Relaxed surfaces of HgSe2 (Pa-3)

Miller indices refer to the conventional cell with roughly a = 6.6 Å. A slab's termination, or an adsorbate's site, needn't be the most stable one. Unless it was free, the lattice is the bulk crystal's, which may come from another functional.

A (511) slab (32 Hg and 64 Se atoms), relaxed in r2SCAN+rVV10 with the first 38 atoms held:
96
Lattice="9.516 0 0 4.758 24.7232 0 0 0 27.3652" pbc="T T F"
Se 2.379 9.809 12.002
Se 9.516 17.223 11.988
Se 3.341 3.935 12.25
Se 3.796 16.297 12.25
Hg 4.758 6.41 12.257
Hg 9.516 6.41 12.257
Se 6.175 8.884 12.264
Hg 7.137 18.771 12.257
Hg 11.895 18.771 12.257
Se 10.478 21.246 12.264
Se 7.137 3.01 12.512
Se 4.758 20.32 12.525
Se 7.137 5.231 13.297
Se 4.758 12.644 13.283
Se 8.554 11.719 13.545
Se 12.857 24.08 13.545
Hg 4.758 1.831 13.552
Hg 9.516 1.831 13.552
Se 1.417 4.306 13.559
Hg 7.137 14.193 13.552
Hg 11.895 14.193 13.552
Se 5.72 16.667 13.559
Se 9.516 15.742 13.82
Se 7.137 23.155 13.807
Se 2.379 0.653 14.592
Se 9.516 8.066 14.578
Se 3.796 7.14 14.84
Hg 2.379 9.615 14.847
Hg 7.137 9.615 14.847
Se 8.099 19.502 14.84
Hg 4.758 21.976 14.847
Hg 9.516 21.976 14.847
Se 10.478 12.089 14.854
Se 10.933 24.45 14.854
Se 4.758 11.163 15.115
Se 11.895 18.576 15.102
Se 4.758 3.487 15.873
Se 11.895 20.798 15.887
Se 12.597 21.832 6.96
Se 7.016 21.004 7.38
Se 7.123 23.27 7.981
Hg 14.028 23.649 8.06
Se 10.688 22.262 8.271
Se 12.585 16.546 8.451
Se 8.606 17.536 8.463
Hg 9.537 19.968 8.706
Hg 4.998 20.116 8.73
Se 12.367 18.724 9.341
Se 3.382 12.739 9.488
Se 8.491 0.761 9.703
Se 6.605 17.718 9.691
Se 7.402 11.985 9.784
Hg 10.347 15.724 9.807
Hg 4.858 15.068 9.9
Se 7.297 14.233 10.532
Hg 7.511 23.801 10.679
Se 7.959 8.3 10.816
Se 11.013 13.314 10.785
Hg 11.608 23.42 10.833
Se 0.948 1.163 10.903
Se 4.686 21.963 10.86
Hg 5.109 11.177 10.986
Se 4.909 0.475 11.088
Se 8.437 20.978 11.148
Se 2.356 7.585 11.171
Hg 9.422 10.572 11.197
Hg 2.272 4.629 16.12
Hg 7.34 5.34 16.06
Se 6.161 19.877 16.145
Se 5.68 7.56 16.22
Se 2.999 14.987 16.244
Hg 4.554 17.389 16.164
Se 8.499 2.771 16.373
Se 9.69 6.669 16.475
Hg 9.625 17.902 16.583
Se 6.838 14.045 16.679
Se 6.964 16.398 17.014
Hg 7.226 0.487 17.252
Se 5.211 23.893 17.342
Hg 2.717 0.587 17.367
Se 10.5 15.447 17.353
Se 8.934 22.695 17.589
Se 4.749 2.147 17.818
Se 0.833 3.126 17.784
Hg 4.76 14.202 18.193
Hg 6.978 20.512 18.73
Hg 12.458 21.266 18.676
Se 9.345 19.293 18.945
Se 10.832 23.3 18.857
Se 13.05 18.753 18.952
Se 5.334 22.541 19.272
Hg 6.462 16.795 19.627
Hg 11.525 16.325 19.757
Se 4.207 15.111 20.469
Se 9.164 17.477 20.466
Se 5.299 18.982 20.501
